Relaxed structures: R-3m KDyS2(0001) on Cmcm Ta3N5(001)

6 cells of KDyS2(0001) on 4 of Ta3N5(001), with [11-20] along [100]; the film is strained by −1.9% and −3.6% in the plane and +2.0% along its normal. The learned potential PET-MAD placed the film on the substrate, for up to three pairs of terminations. DFT then relaxed up to 6 Å on each side of the interface, with the rest of the substrate held and the rest of the film rigid, and the same atoms of each slab alone.

The interface (18 Dy, 18 K, 100 N, 36 S and 60 Ta atoms), relaxed in r2SCAN+rVV10:
232
Lattice="3.874 0 0 0 20.4808 0 0 0 60.48" pbc="T T F"
N 1.934 2.02 6.632
N 3.871 7.14 6.632
N 1.934 12.26 6.632
N 3.871 17.38 6.632
Ta 3.871 1.461 6.898
Ta 1.934 6.581 6.898
Ta 3.871 11.702 6.898
Ta 1.934 16.822 6.898
N 1.935 4.817 7.355
N 3.872 9.937 7.355
N 1.935 15.057 7.355
N 3.872 20.177 7.355
Ta 1.936 3.241 8.458
Ta 3.873 8.361 8.458
Ta 1.936 13.481 8.458
Ta 3.873 18.601 8.458
N 3.873 2.507 8.567
N 1.936 7.627 8.567
N 3.873 12.748 8.567
N 1.936 17.868 8.567
N 1.939 4.658 9.965
N 0.002 9.778 9.965
N 1.939 14.898 9.965
N 0.002 20.018 9.965
N 1.937 1.987 10.369
N 3.873 7.107 10.369
N 1.937 12.227 10.369
N 3.873 17.347 10.369
Ta 0.002 1.381 10.567
Ta 1.94 6.501 10.567
Ta 0.002 11.621 10.567
Ta 1.94 16.741 10.567
Ta 1.937 3.752 11.779
Ta 0 8.872 11.779
Ta 1.937 13.992 11.779
Ta 0 19.112 11.779
N 0 3.158 11.919
N 1.937 8.278 11.919
N 0 13.398 11.919
N 1.937 18.518 11.919
N 0 0.482 12.387
N 1.937 5.602 12.387
N 0 10.722 12.387
N 1.937 15.842 12.387
Ta 0 2.016 13.731
N 1.937 2.694 13.731
Ta 1.937 7.136 13.731
N 0 7.814 13.731
Ta 0 12.257 13.731
N 1.937 12.934 13.731
Ta 1.937 17.377 13.731
N 0 18.054 13.731
N 0 0.482 15.075
N 1.937 5.602 15.075
N 0 10.722 15.075
N 1.937 15.842 15.075
N 0 3.158 15.542
N 1.937 8.278 15.542
N 0 13.398 15.542
N 1.937 18.518 15.542
Ta 1.937 3.752 15.682
Ta 0 8.872 15.682
Ta 1.937 13.992 15.682
Ta 0 19.112 15.682
Ta 0 1.369 16.915
Ta 1.937 6.489 16.915
Ta 0 11.609 16.915
Ta 1.937 16.729 16.915
N 1.937 1.963 17.055
N 0 7.083 17.055
N 1.937 12.203 17.055
N 0 17.323 17.055
N 1.937 4.639 17.523
N 0 9.759 17.523
N 1.937 14.879 17.523
N 0 19.999 17.523
N 0 2.426 18.867
Ta 1.937 3.104 18.867
N 1.937 7.547 18.867
Ta 0 8.224 18.867
N 0 12.667 18.867
Ta 1.937 13.344 18.867
N 1.937 17.787 18.867
Ta 0 18.464 18.867
N 1.937 4.639 20.211
N 0 9.759 20.211
N 1.937 14.879 20.211
N 0 19.999 20.211
N 1.937 1.963 20.678
N 0 7.083 20.678
N 1.937 12.203 20.678
N 0 17.323 20.678
Ta 0 1.369 20.818
Ta 1.937 6.489 20.818
Ta 0 11.609 20.818
Ta 1.937 16.729 20.818
Ta 1.937 3.752 22.051
Ta 0 8.872 22.051
Ta 1.937 13.992 22.051
Ta 0 19.112 22.051
N 0 3.158 22.191
N 1.937 8.278 22.191
N 0 13.398 22.191
N 1.937 18.518 22.191
N 0 0.482 22.659
N 1.937 5.602 22.659
N 0 10.722 22.659
N 1.937 15.842 22.659
Ta 0 2.016 24.003
N 1.937 2.694 24.003
Ta 1.937 7.136 24.003
N 0 7.814 24.003
Ta 0 12.257 24.003
N 1.937 12.934 24.003
Ta 1.937 17.377 24.003
N 0 18.054 24.003
N 0 0.482 25.347
N 1.937 5.602 25.347
N 0 10.722 25.347
N 1.937 15.842 25.347
N 0 3.158 25.814
N 1.937 8.278 25.814
N 0 13.398 25.814
N 1.937 18.518 25.814
Ta 1.937 3.752 25.954
Ta 0 8.872 25.954
Ta 1.937 13.992 25.954
Ta 0 19.112 25.954
Ta 1.937 6.496 27.14
Ta 0 1.352 27.166
Ta 0 11.668 27.153
Ta 1.937 16.742 27.189
N 1.937 1.967 27.352
N 0 7.098 27.353
N 1.937 12.218 27.372
N 0 17.327 27.365
N 1.937 4.642 27.761
N 0 9.805 27.766
N 1.937 14.884 27.781
N 0 19.994 27.765
N 1.937 7.707 29.106
N 0 2.446 29.171
Ta 1.937 3.14 29.191
Ta 0 8.467 29.213
N 0 12.724 29.218
N 1.937 17.779 29.208
Ta 0 18.473 29.234
Ta 1.937 13.49 29.297
N 1.938 4.732 30.358
N 0 20.137 30.355
N 0 9.929 30.504
N 1.938 14.989 30.497
Ta 1.937 6.526 30.667
Ta 0 1.387 30.905
Ta 0 11.755 30.943
N 1.937 1.984 31.022
N 0 7.036 30.955
Ta 1.938 16.725 31.04
N 0.001 17.374 30.996
N 1.937 12.247 31.056
K 1.938 19.583 32.057
K 0.002 4.319 32.28
K 1.938 8.92 32.309
S 1.939 17.254 33.709
S 0.001 0.622 33.802
S 0.003 13.908 33.998
S 0.004 7.249 34.234
S 1.942 10.689 34.342
S 1.939 3.834 34.368
Dy 0.003 16.175 35.337
Dy 1.939 19.743 35.417
Dy 1.94 12.963 35.622
Dy 0.002 2.693 35.751
Dy 1.94 6.139 35.752
Dy 0.004 9.565 35.804
S 0.002 18.584 36.819
S 1.94 15.306 37.039
S 1.94 1.354 37.121
S 0.003 4.92 37.274
S 1.941 8.358 37.295
S 0.004 11.844 37.251
K 0.003 0.383 39.34
K 1.94 3.796 39.34
K 0.003 7.21 39.34
K 1.94 10.623 39.34
K 0.003 14.037 39.34
K 1.94 17.45 39.34
S 0.003 2.663 41.524
S 1.94 6.077 41.524
S 0.003 9.49 41.524
S 1.94 12.904 41.524
S 0.003 16.317 41.524
S 1.94 19.731 41.524
Dy 1.941 1.521 43.051
Dy 0.004 4.935 43.051
Dy 1.941 8.348 43.051
Dy 0.004 11.762 43.051
Dy 1.941 15.175 43.051
Dy 0.004 18.589 43.051
S 0.004 0.378 44.579
S 1.941 3.791 44.579
S 0.004 7.205 44.579
S 1.941 10.618 44.579
S 0.004 14.032 44.579
S 1.941 17.445 44.579
K 0.003 2.659 46.76
K 1.94 6.072 46.76
K 0.003 9.486 46.76
K 1.94 12.899 46.76
K 0.003 16.312 46.76
K 1.94 19.726 46.76
S 1.94 1.497 48.911
S 0.003 4.938 48.915
S 1.94 8.324 48.911
S 0.003 11.764 48.915
S 1.94 15.151 48.911
S 0.003 18.591 48.915
Dy 1.939 3.758 50.435
Dy 1.939 10.585 50.435
Dy 1.939 17.412 50.435
Dy 0.002 0.378 50.467
Dy 0.002 7.205 50.467
Dy 0.002 14.032 50.467
S 0.005 2.627 51.966
S 1.94 6.047 51.993
S 0.005 9.454 51.966
S 1.94 12.874 51.993
S 0.005 16.281 51.966
S 1.94 19.701 51.993
K 0.006 4.866 53.867
K 0.006 11.693 53.867
K 0.006 18.52 53.867

The strained slab of R-3m KDyS2(0001) alone (18 Dy, 18 K and 36 S atoms), relaxed in r2SCAN+rVV10:
72
Lattice="3.874 0 0 0 20.4808 0 0 0 35.84" pbc="T T F"
K 0.008 5.005 7.133
K 0.008 11.831 7.132
K 0.009 18.66 7.132
S 0.008 0.424 8.989
S 1.945 3.826 8.973
S 0.008 7.251 8.988
S 1.945 10.653 8.972
S 0.008 14.077 8.988
S 1.945 17.481 8.972
Dy 0.007 2.663 10.497
Dy 1.944 6.116 10.524
Dy 0.008 9.49 10.497
Dy 1.945 12.943 10.524
Dy 0.008 16.317 10.496
Dy 1.945 19.77 10.525
S 1.945 1.548 12.039
S 0.007 4.939 12.036
S 1.945 8.375 12.039
S 0.008 11.766 12.036
S 1.945 15.202 12.038
S 0.008 18.592 12.035
K 0.007 0.384 14.212
K 1.944 3.797 14.212
K 0.007 7.211 14.212
K 1.944 10.624 14.212
K 0.007 14.038 14.212
K 1.944 17.451 14.212
S 0.007 2.664 16.396
S 1.944 6.077 16.396
S 0.007 9.491 16.396
S 1.944 12.904 16.396
S 0.007 16.318 16.396
S 1.944 19.731 16.396
Dy 1.944 1.522 17.923
Dy 0.007 4.935 17.923
Dy 1.944 8.349 17.923
Dy 0.007 11.762 17.923
Dy 1.944 15.176 17.923
Dy 0.007 18.589 17.923
S 0.007 0.379 19.45
S 1.944 3.792 19.45
S 0.007 7.206 19.45
S 1.944 10.619 19.45
S 0.007 14.033 19.45
S 1.944 17.446 19.45
K 0.007 2.659 21.631
K 1.944 6.073 21.631
K 0.007 9.486 21.631
K 1.944 12.9 21.631
K 0.007 16.313 21.631
K 1.944 19.727 21.631
S 1.943 1.498 23.783
S 0.006 4.938 23.787
S 1.943 8.324 23.783
S 0.006 11.765 23.787
S 1.943 15.151 23.783
S 0.006 18.592 23.787
Dy 0.006 0.378 25.338
Dy 1.942 3.759 25.307
Dy 0.006 7.205 25.338
Dy 1.942 10.586 25.307
Dy 0.006 14.032 25.338
Dy 1.942 17.413 25.307
S 0.008 2.628 26.838
S 0.008 9.455 26.838
S 0.008 16.282 26.838
S 1.944 6.048 26.865
S 1.944 12.874 26.865
S 1.944 19.701 26.865
K 0.01 4.867 28.738
K 0.01 11.694 28.738
K 0.01 18.52 28.738
